Relaxed structures from a DFT study of the aqueous cleavage of the Si-Si bond of SiH2(OH)-SiH2BH3⁻ (a cluster model of boron-doped silicon) by OH⁻; 3 further explicit waters

They can include metastable forms and fragments. Learned potentials proposed many of the starting structures.

The reactants' complex (1 B, 15 H, 5 O and 2 Si atoms, charge -2, singlet), relaxed in B3LYP-D4 in a continuum of water:
23
pbc="F F F"
B -2.573 0.89 -1.2
Si -2.054 -1.05 -0.914
Si -0.617 -1.524 0.896
O 0.717 -0.587 0.935
O 0.229 1.947 0.363
O 2.079 -0.325 3.158
O 2.482 1.911 -1.3
O 2.571 -0.867 -0.885
H -3.46 0.962 -2.06
H -1.583 1.52 -1.599
H -2.976 1.369 -0.133
H -3.225 -1.973 -0.666
H -1.399 -1.697 -2.111
H -0.238 -2.984 0.899
H -1.403 -1.372 2.175
H 0.407 0.987 0.613
H -0.543 1.887 -0.233
H 1.54 -0.425 2.31
H 1.749 0.488 3.566
H 2.606 0.936 -1.247
H 1.682 2.052 -0.742
H 2.176 -1.343 -1.63
H 1.833 -0.801 -0.193

The products' complex (1 B, 15 H, 5 O and 2 Si atoms, charge -2, singlet), relaxed in B3LYP-D4 in a continuum of water:
23
pbc="F F F"
B -1.787 0.738 -0.457
Si -3.707 1.338 -0.484
Si 1.752 0.191 1.655
O 1.884 -0.993 0.584
O -0.419 -2.369 0.409
O 1.073 1.589 1.041
O 1.127 -0.301 -1.923
O 4.25 -1.726 -0.331
H -1.555 0.185 0.621
H -1.06 1.729 -0.593
H -1.598 -0.05 -1.391
H -4.15 2.039 -1.74
H -4.097 2.308 0.598
H 3.067 0.669 2.171
H 0.921 -0.235 2.824
H -1.008 -1.617 0.217
H 4.35 -1.25 -1.168
H 0.214 1.482 0.581
H 0.472 -1.927 0.487
H 0.197 -0.054 -1.771
H 1.445 -0.549 -1.013
H 3.354 -1.437 0.019
H -4.725 0.24 -0.335

An intermediate (1 B, 15 H, 5 O and 2 Si atoms, charge -2, singlet), relaxed in B3LYP-D4 in a continuum of water:
23
pbc="F F F"
B -2.256 -1.417 -0.287
Si -1.295 0.188 -1.095
Si 0.553 1.078 0.079
O -0.477 2.089 1.245
O 1.798 -0.011 -0.894
O -1.969 0.423 2.724
O 1.17 -2.594 -0.514
O 4.291 0.398 -0.051
H -3.025 -1.904 -1.127
H -2.924 -1.058 0.693
H -1.453 -2.285 0.081
H -2.24 1.349 -1.312
H -0.805 -0.079 -2.499
H 1.253 2.301 -0.44
H 1.119 0.405 1.287
H -1.059 2.709 0.78
H 1.745 0.152 -1.848
H -2.296 -0.192 2.042
H -1.422 1.075 2.2
H 1.432 -1.643 -0.664
H 0.214 -2.542 -0.331
H 4.295 1.298 0.306
H 3.353 0.26 -0.377

An intermediate (1 B, 15 H, 5 O and 2 Si atoms, charge -2, singlet), relaxed in B3LYP-D4 in a continuum of water:
23
pbc="F F F"
B -1.277 -1.345 -1.398
Si 0.781 -1.126 -1.216
Si -0.884 -0.513 2.311
O -1.973 -1.609 1.724
O 0.996 2.937 0.458
O 0.676 -0.932 2.016
O -1.008 2.024 -1.304
O 2.952 0.907 0.349
H -1.62 -2.354 -0.748
H -1.884 -0.383 -0.89
H -1.699 -1.493 -2.558
H 1.203 -0.17 -2.344
H 1.371 -2.399 -1.841
H -1.177 0.824 1.739
H -1.075 -0.509 3.778
H -1.945 -1.738 0.746
H 0.3 2.59 -0.142
H 0.925 -0.936 1.015
H -0.641 2.092 -2.199
H 1.698 2.249 0.442
H -1.215 1.068 -1.2
H 2.33 0.189 0.011
H 3.166 0.625 1.252
